Relaxed crystal structures

Mg15BeSn16P32 (P-4), relaxed in r2SCANh:
{"group": "P-4", "cell": {"a": 11.703, "c": 11.458}, "sites": [["Be", "1a", 0, 0, 0], ["Mg", "1c", 0.5, 0.5, 0], ["Mg", "2g", 0, 0.5, -0.0012], ["Mg", "4h", 0.2507, 0.2505, 0.5004], ["Mg", "4h", 0.0015, 0.247, 0.2471], ["Mg", "4h", 0.4989, 0.2499, 0.2487], ["Sn", "1b", 0, 0, 0.5], ["Sn", "1d", 0.5, 0.5, 0.5], ["Sn", "2g", 0, 0.5, 0.5024], ["Sn", "4h", 0.2443, 0.2445, -0.0013], ["Sn", "4h", 0.2445, -0.0004, 0.2469], ["Sn", "4h", 0.2493, 0.4997, 0.2491], ["P", "4h", 0.1134, 0.1121, 0.113], ["P", "4h", 0.6281, 0.1244, 0.126], ["P", "4h", 0.1254, 0.6254, 0.125], ["P", "4h", 0.6311, 0.6284, 0.1228], ["P", "4h", 0.1243, 0.1241, 0.6245], ["P", "4h", 0.6235, 0.1246, 0.6251], ["P", "4h", 0.1228, 0.6278, 0.6279], ["P", "4h", 0.6228, 0.6244, 0.6264]]}

Mg15InSn15BP32 (P1), relaxed in r2SCANh:
{"group": "P1", "cell": {"a": 11.652, "b": 11.657, "c": 11.47, "alpha": 89.99, "beta": 90.01, "gamma": 89.97}, "sites": [["B", "1a", -0.0007, -0.0008, 0.0018], ["Mg", "1a", 0.4992, 0.4987, 0.0008], ["Mg", "1a", 0.0011, 0.4994, -0.0028], ["Mg", "1a", 0.4994, 0.0008, 0.0014], ["Mg", "1a", 0.2517, 0.2512, 0.5002], ["Mg", "1a", 0.7482, 0.7487, 0.5004], ["Mg", "1a", 0.2511, 0.7486, 0.5001], ["Mg", "1a", 0.7491, 0.2514, 0.4987], ["Mg", "1a", 0.0023, 0.2448, 0.2448], ["Mg", "1a", -0.0002, 0.7528, 0.2469], ["Mg", "1a", 0.2487, 0.0013, 0.7545], ["Mg", "1a", 0.753, 0.0009, 0.7534], ["Mg", "1a", 0.4965, 0.2522, 0.2479], ["Mg", "1a", 0.5019, 0.7498, 0.2481], ["Mg", "1a", 0.2479, 0.5008, 0.7517], ["Mg", "1a", 0.7506, 0.497, 0.7517], ["Sn", "1a", 0.0003, 0.0001, 0.5006], ["Sn", "1a", 0.5, 0.5, 0.5008], ["Sn", "1a", 0.0001, 0.4992, 0.5037], ["Sn", "1a", 0.4993, 0.0002, 0.4946], ["In", "1a", 0.2422, 0.242, -0.0045], ["Sn", "1a", 0.7579, 0.758, -0.0047], ["Sn", "1a", 0.2415, 0.758, 0.0046], ["Sn", "1a", 0.7586, 0.2416, 0.0047], ["Sn", "1a", 0.2376, -0.0029, 0.2438], ["Sn", "1a", 0.7594, 0.0033, 0.2457], ["Sn", "1a", -0.0029, 0.7587, 0.7546], ["Sn", "1a", 0.0042, 0.2435, 0.7557], ["Sn", "1a", 0.2527, 0.4989, 0.2484], ["Sn", "1a", 0.7505, 0.5004, 0.2489], ["Sn", "1a", 0.4988, 0.7513, 0.751], ["Sn", "1a", 0.5004, 0.2459, 0.7515], ["P", "1a", 0.1013, 0.1027, 0.1039], ["P", "1a", 0.8962, 0.8945, 0.1053], ["P", "1a", 0.104, 0.8972, 0.8947], ["P", "1a", 0.8958, 0.1028, 0.8947], ["P", "1a", 0.628, 0.1243, 0.1276], ["P", "1a", 0.3714, 0.8762, 0.1271], ["P", "1a", 0.1228, 0.3737, 0.8729], ["P", "1a", 0.876, 0.628, 0.8735], ["P", "1a", 0.1246, 0.6245, 0.126], ["P", "1a", 0.8763, 0.3752, 0.1255], ["P", "1a", 0.6247, 0.876, 0.8751], ["P", "1a", 0.3772, 0.1228, 0.8746], ["P", "1a", 0.6338, 0.631, 0.1209], ["P", "1a", 0.3681, 0.3709, 0.1218], ["P", "1a", 0.6316, 0.365, 0.8777], ["P", "1a", 0.3682, 0.6339, 0.8777], ["P", "1a", 0.1257, 0.1235, 0.6241], ["P", "1a", 0.8738, 0.8768, 0.6237], ["P", "1a", 0.1229, 0.8734, 0.3774], ["P", "1a", 0.8775, 0.126, 0.3765], ["P", "1a", 0.6246, 0.1242, 0.6228], ["P", "1a", 0.376, 0.8757, 0.6242], ["P", "1a", 0.1252, 0.3766, 0.374], ["P", "1a", 0.8751, 0.6236, 0.375], ["P", "1a", 0.1223, 0.6306, 0.6294], ["P", "1a", 0.8768, 0.3691, 0.629], ["P", "1a", 0.6305, 0.8772, 0.3691], ["P", "1a", 0.3684, 0.1221, 0.3681], ["P", "1a", 0.623, 0.624, 0.6281], ["P", "1a", 0.3779, 0.3754, 0.6279], ["P", "1a", 0.6241, 0.3774, 0.3734], ["P", "1a", 0.3765, 0.6239, 0.3743]]}

Mg15NiSn16P32 (P-4), relaxed in r2SCANh:
{"group": "P-4", "cell": {"a": 11.755, "c": 11.442}, "sites": [["Ni", "1a", 0, 0, 0], ["Mg", "1c", 0.5, 0.5, 0], ["Mg", "2g", 0, 0.5, -0.0009], ["Mg", "4h", 0.25, 0.25, 0.5006], ["Mg", "4h", 0.0004, 0.2467, 0.2461], ["Mg", "4h", 0.4994, 0.2499, 0.2498], ["Sn", "1b", 0, 0, 0.5], ["Sn", "1d", 0.5, 0.5, 0.5], ["Sn", "2g", 0, 0.5, 0.5009], ["Sn", "4h", 0.2469, 0.247, -0.0011], ["Sn", "4h", 0.2462, 0.0003, 0.2469], ["Sn", "4h", 0.2496, 0.4996, 0.2497], ["P", "4h", 0.1179, 0.1147, 0.1126], ["P", "4h", 0.6282, 0.1248, 0.1258], ["P", "4h", 0.127, 0.6248, 0.125], ["P", "4h", 0.6299, 0.6271, 0.1241], ["P", "4h", 0.1227, 0.1243, 0.6253], ["P", "4h", 0.6235, 0.1245, 0.6258], ["P", "4h", 0.1222, 0.6269, 0.6265], ["P", "4h", 0.622, 0.6249, 0.6256]]}

Mg15BeSn15SiP32 (P-4), relaxed in r2SCANh:
{"group": "P-4", "cell": {"a": 11.679, "c": 11.369}, "sites": [["Be", "1a", 0, 0, 0], ["Mg", "1c", 0.5, 0.5, 0], ["Mg", "2g", 0, 0.5, -0.0041], ["Mg", "4h", 0.2482, 0.2474, 0.5019], ["Mg", "4h", 0.0009, 0.2442, 0.2524], ["Mg", "4h", 0.4992, 0.2503, 0.2479], ["Si", "1b", 0, 0, 0.5], ["Sn", "1d", 0.5, 0.5, 0.5], ["Sn", "2g", 0, 0.5, 0.503], ["Sn", "4h", 0.2432, 0.2432, -0.0022], ["Sn", "4h", 0.2397, 0.0015, 0.2518], ["Sn", "4h", 0.2486, 0.4995, 0.2487], ["P", "4h", 0.1114, 0.1127, 0.1136], ["P", "4h", 0.6317, 0.1229, 0.1301], ["P", "4h", 0.123, 0.6265, 0.1263], ["P", "4h", 0.6319, 0.6288, 0.1215], ["P", "4h", 0.1133, 0.1134, 0.6121], ["P", "4h", 0.6238, 0.125, 0.6239], ["P", "4h", 0.1241, 0.6276, 0.6277], ["P", "4h", 0.6234, 0.6254, 0.6266]]}

Mg15Sn16GeBP31 (P1), relaxed in r2SCANh:
{"group": "P1", "cell": {"a": 11.666, "b": 11.67, "c": 11.489, "alpha": 90.01, "beta": 89.96, "gamma": 89.93}, "sites": [["B", "1a", 0.9943, 0.9956, 0.9955], ["Mg", "1a", 0.4991, 0.5004, -0.0013], ["Mg", "1a", 0.0011, 0.4989, -0.0031], ["Mg", "1a", 0.498, -0.0001, 0.002], ["Mg", "1a", 0.2531, 0.2499, 0.5003], ["Mg", "1a", 0.7486, 0.7486, 0.5001], ["Mg", "1a", 0.2514, 0.7486, 0.5011], ["Mg", "1a", 0.7482, 0.252, 0.5001], ["Mg", "1a", -0.0044, 0.2524, 0.2542], ["Mg", "1a", 0.0007, 0.7548, 0.2468], ["Mg", "1a", 0.2473, 0.0017, 0.7551], ["Mg", "1a", 0.752, -0.0002, 0.7516], ["Mg", "1a", 0.4961, 0.2506, 0.2479], ["Mg", "1a", 0.5015, 0.7501, 0.2487], ["Mg", "1a", 0.25, 0.5024, 0.7503], ["Mg", "1a", 0.7505, 0.4975, 0.7514], ["Sn", "1a", 0.0009, -0.0024, 0.4999], ["Sn", "1a", 0.5001, 0.4997, 0.4998], ["Sn", "1a", 0.0003, 0.5012, 0.5041], ["Sn", "1a", 0.5008, 0.0006, 0.4956], ["Sn", "1a", 0.2392, 0.2403, -0.0017], ["Sn", "1a", 0.7562, 0.7572, 0.9953], ["Sn", "1a", 0.2417, 0.7601, 0.0057], ["Sn", "1a", 0.7591, 0.2413, 0.0046], ["Sn", "1a", 0.2387, 0.0006, 0.2443], ["Sn", "1a", 0.759, 0.003, 0.245], ["Sn", "1a", -0.0024, 0.7578, 0.7546], ["Sn", "1a", 0.0039, 0.2419, 0.7547], ["Sn", "1a", 0.2504, 0.4994, 0.2481], ["Sn", "1a", 0.7491, 0.5022, 0.2479], ["Sn", "1a", 0.4985, 0.7512, 0.7507], ["Sn", "1a", 0.502, 0.2485, 0.751], ["Ge", "1a", 0.0902, 0.1084, 0.1087], ["P", "1a", 0.8945, 0.8936, 0.1029], ["P", "1a", 0.1023, 0.8968, 0.8937], ["P", "1a", 0.8927, 0.102, 0.891], ["P", "1a", 0.6278, 0.124, 0.1266], ["P", "1a", 0.3724, 0.8755, 0.1288], ["P", "1a", 0.1259, 0.3732, 0.8711], ["P", "1a", 0.8756, 0.6274, 0.8735], ["P", "1a", 0.124, 0.6249, 0.1249], ["P", "1a", 0.8746, 0.377, 0.1255], ["P", "1a", 0.6239, 0.8758, 0.8744], ["P", "1a", 0.3763, 0.1269, 0.8749], ["P", "1a", 0.6314, 0.6314, 0.1208], ["P", "1a", 0.3672, 0.3708, 0.1194], ["P", "1a", 0.6322, 0.3659, 0.8783], ["P", "1a", 0.3673, 0.635, 0.8777], ["P", "1a", 0.1255, 0.1228, 0.6231], ["P", "1a", 0.8742, 0.8754, 0.6238], ["P", "1a", 0.1255, 0.8727, 0.3779], ["P", "1a", 0.8745, 0.1239, 0.3797], ["P", "1a", 0.6248, 0.1246, 0.6243], ["P", "1a", 0.3763, 0.8767, 0.6252], ["P", "1a", 0.1263, 0.3781, 0.3771], ["P", "1a", 0.8753, 0.6242, 0.3739], ["P", "1a", 0.1223, 0.6302, 0.63], ["P", "1a", 0.8779, 0.3699, 0.6292], ["P", "1a", 0.6307, 0.8769, 0.3694], ["P", "1a", 0.3712, 0.1211, 0.3704], ["P", "1a", 0.6225, 0.6239, 0.6273], ["P", "1a", 0.3784, 0.3757, 0.6273], ["P", "1a", 0.624, 0.3775, 0.372], ["P", "1a", 0.376, 0.623, 0.3735]]}

Mg14NiSn16SiP32 (P1), relaxed in r2SCANh:
{"group": "P1", "cell": {"a": 11.666, "b": 11.627, "c": 11.47, "alpha": 90.12, "beta": 89.94, "gamma": 89.96}, "sites": [["Ni", "1a", 0.0003, 0.0057, 0.0061], ["Mg", "1a", 0.5017, 0.5009, 0.0007], ["Mg", "1a", 0.002, 0.4997, -0.0018], ["Mg", "1a", 0.4985, -0.0006, 0.002], ["Mg", "1a", 0.25, 0.2481, 0.4997], ["Mg", "1a", 0.7505, 0.7516, 0.4996], ["Mg", "1a", 0.2502, 0.7483, 0.4999], ["Mg", "1a", 0.7514, 0.2503, 0.4988], ["Si", "1a", 0.0026, 0.2432, 0.2427], ["Mg", "1a", -0.0018, 0.7547, 0.2457], ["Mg", "1a", 0.2461, -0.0029, 0.7557], ["Mg", "1a", 0.7537, 0.0005, 0.7551], ["Mg", "1a", 0.4999, 0.2488, 0.2479], ["Mg", "1a", 0.5003, 0.7499, 0.2493], ["Mg", "1a", 0.2504, 0.5017, 0.7517], ["Mg", "1a", 0.7497, 0.5014, 0.7503], ["Sn", "1a", 0.0057, 0.0027, 0.4998], ["Sn", "1a", 0.4999, 0.4995, 0.4999], ["Sn", "1a", -0.0033, 0.4968, 0.5016], ["Sn", "1a", 0.5005, -0.0003, 0.5005], ["Sn", "1a", 0.241, 0.2479, 0.0019], ["Sn", "1a", 0.7573, 0.7556, 0.003], ["Sn", "1a", 0.2434, 0.7579, -0.0021], ["Sn", "1a", 0.7582, 0.2377, -0.005], ["Sn", "1a", 0.242, 0.0067, 0.2505], ["Sn", "1a", 0.758, -0.0029, 0.2386], ["Sn", "1a", 0.0042, 0.7589, 0.7556], ["Sn", "1a", -0.0043, 0.243, 0.7553], ["Sn", "1a", 0.2471, 0.4963, 0.2427], ["Sn", "1a", 0.7543, 0.4964, 0.2544], ["Sn", "1a", 0.4997, 0.7503, 0.7518], ["Sn", "1a", 0.5004, 0.2499, 0.753], ["P", "1a", 0.1, 0.1176, 0.1168], ["P", "1a", 0.8922, 0.8878, 0.1102], ["P", "1a", 0.1111, 0.8936, 0.8929], ["P", "1a", 0.8908, 0.1072, 0.8876], ["P", "1a", 0.629, 0.125, 0.1244], ["P", "1a", 0.3677, 0.8789, 0.128], ["P", "1a", 0.1234, 0.3725, 0.8722], ["P", "1a", 0.8759, 0.6285, 0.874], ["P", "1a", 0.1248, 0.6261, 0.1239], ["P", "1a", 0.8857, 0.3615, 0.1327], ["P", "1a", 0.6254, 0.8732, 0.8772], ["P", "1a", 0.3723, 0.1261, 0.8779], ["P", "1a", 0.6345, 0.6225, 0.1257], ["P", "1a", 0.3723, 0.3716, 0.1217], ["P", "1a", 0.63, 0.3718, 0.8787], ["P", "1a", 0.3734, 0.6294, 0.8784], ["P", "1a", 0.1257, 0.1263, 0.6272], ["P", "1a", 0.8775, 0.8786, 0.6224], ["P", "1a", 0.1251, 0.8757, 0.375], ["P", "1a", 0.8868, 0.1332, 0.3625], ["P", "1a", 0.6255, 0.1242, 0.6265], ["P", "1a", 0.3756, 0.8747, 0.626], ["P", "1a", 0.114, 0.3625, 0.3626], ["P", "1a", 0.8777, 0.6239, 0.3748], ["P", "1a", 0.1228, 0.6245, 0.6252], ["P", "1a", 0.8753, 0.3718, 0.6275], ["P", "1a", 0.6298, 0.8806, 0.3727], ["P", "1a", 0.3755, 0.1243, 0.3749], ["P", "1a", 0.623, 0.6259, 0.6241], ["P", "1a", 0.3765, 0.3752, 0.6257], ["P", "1a", 0.6249, 0.3741, 0.3746], ["P", "1a", 0.3711, 0.6181, 0.3727]]}

Mg13BeSn13SiP28 (C2), relaxed in r2SCANh:
{"group": "C2", "cell": {"a": 18.426, "b": 11.379, "c": 13.033, "beta": 98.12}, "sites": [["Be", "2a", 0, -0.0002, 0], ["Si", "2a", 0, 0.4996, 0], ["Mg", "4c", 0.2861, 0.0027, 0.8599], ["Mg", "4c", 0.5728, 0.0005, 0.7191], ["Mg", "4c", 0.8583, -0.0023, 0.5712], ["Mg", "4c", 0.0698, 0.2516, 0.2079], ["Mg", "4c", 0.3607, 0.2467, 0.07], ["Mg", "4c", 0.2142, 0.251, 0.643], ["Mg", "2b", 0, 0.7537, 0.5], ["Sn", "4c", 0.2903, 0.4967, 0.8616], ["Sn", "4c", 0.5706, 0.5022, 0.723], ["Sn", "4c", 0.8593, 0.5023, 0.574], ["Sn", "4c", 0.0677, 0.7491, 0.2054], ["Sn", "4c", 0.3617, 0.7518, 0.0667], ["Sn", "4c", 0.2152, 0.7501, 0.6443], ["Sn", "2b", 0, 0.2498, 0.5], ["P", "4c", 0.0965, 0.1124, 0.0643], ["P", "4c", 0.4028, 0.1115, 0.9348], ["P", "4c", 0.6836, 0.1239, 0.7889], ["P", "4c", 0.9649, 0.1272, 0.6451], ["P", "4c", 0.2511, 0.1242, 0.4995], ["P", "4c", 0.5339, 0.1293, 0.3536], ["P", "4c", 0.8233, 0.1307, 0.2101], ["P", "4c", 0.0329, 0.8865, 0.8731], ["P", "4c", 0.3218, 0.8762, 0.7152], ["P", "4c", 0.6061, 0.8773, 0.57], ["P", "4c", 0.8928, 0.8771, 0.4201], ["P", "4c", 0.1755, 0.8708, 0.2812], ["P", "4c", 0.4669, 0.8877, 0.1293], ["P", "4c", 0.7505, 0.8698, 1.0013]]}

Mg13BeSn13SiP28 (P1), relaxed in r2SCANh:
{"group": "P1", "cell": {"a": 10.835, "b": 11.366, "c": 13.033, "alpha": 89.95, "beta": 96.96, "gamma": 58.34}, "sites": [["Be", "1a", 0.0039, -0.008, 0.002], ["Si", "1a", 0.1415, 0.6842, 0.2084], ["Mg", "1a", 0.5702, 0.7165, 0.8558], ["Mg", "1a", 0.4275, 0.2929, 0.1433], ["Mg", "1a", 0.148, 0.4274, 0.7154], ["Mg", "1a", 0.8555, 0.5798, 0.2828], ["Mg", "1a", 0.7146, 0.1429, 0.568], ["Mg", "1a", 0.2852, 0.849, 0.4286], ["Mg", "1a", 0.1425, 0.1725, 0.2102], ["Mg", "1a", 0.8619, 0.315, 0.7928], ["Mg", "1a", 0.721, 0.8921, 0.0732], ["Mg", "1a", 0.2828, 0.6115, 0.9319], ["Mg", "1a", 0.4251, 0.0415, 0.6385], ["Mg", "1a", 0.5701, 0.4663, 0.3549], ["Mg", "1a", 0.0012, 0.7504, 0.4959], ["Sn", "1a", 0.0019, 0.5045, 0.0043], ["Sn", "1a", 0.5799, 0.207, 0.8619], ["Sn", "1a", 0.4178, 0.7833, 0.1385], ["Sn", "1a", 0.1401, 0.9325, 0.7204], ["Sn", "1a", 0.8661, 0.0626, 0.2791], ["Sn", "1a", 0.7183, 0.6421, 0.5746], ["Sn", "1a", 0.2795, 0.3681, 0.4186], ["Sn", "1a", 0.8603, 0.8242, 0.7887], ["Sn", "1a", 0.7232, 0.3843, 0.0704], ["Sn", "1a", 0.2822, 0.1065, 0.9314], ["Sn", "1a", 0.4303, 0.534, 0.6453], ["Sn", "1a", 0.5677, 0.9649, 0.3556], ["Sn", "1a", -0.001, 0.2519, 0.4976], ["P", "1a", 0.1947, 0.0122, 0.0626], ["P", "1a", 0.8093, 0.2032, 0.939], ["P", "1a", 0.7866, 0.7327, 0.928], ["P", "1a", 0.2077, 0.534, 0.0828], ["P", "1a", 0.3665, 0.4418, 0.7912], ["P", "1a", 0.6287, 0.8087, 0.2104], ["P", "1a", 0.9292, 0.1629, 0.6422], ["P", "1a", 0.0736, 0.0859, 0.3581], ["P", "1a", 0.5005, 0.8715, 0.4991], ["P", "1a", 0.4959, 0.3783, 0.499], ["P", "1a", 0.074, 0.6063, 0.3391], ["P", "1a", 0.9317, 0.6634, 0.6447], ["P", "1a", 0.6519, 0.2978, 0.214], ["P", "1a", 0.3543, 0.9524, 0.785], ["P", "1a", 0.0651, 0.8539, 0.8702], ["P", "1a", 0.9536, 0.8975, 0.135], ["P", "1a", 0.6462, 0.5495, 0.7155], ["P", "1a", 0.3549, 0.1972, 0.2826], ["P", "1a", 0.2101, 0.2775, 0.5632], ["P", "1a", 0.7863, 0.4868, 0.428], ["P", "1a", 0.7844, 0.9819, 0.4215], ["P", "1a", 0.2138, 0.7673, 0.5797], ["P", "1a", 0.3387, 0.6927, 0.2769], ["P", "1a", 0.6443, 0.0535, 0.7149], ["P", "1a", 0.9305, 0.4109, 0.1438], ["P", "1a", 0.0739, 0.3425, 0.8618], ["P", "1a", 0.4979, 0.1248, 1.0031], ["P", "1a", 0.5065, 0.6176, -0.001]]}
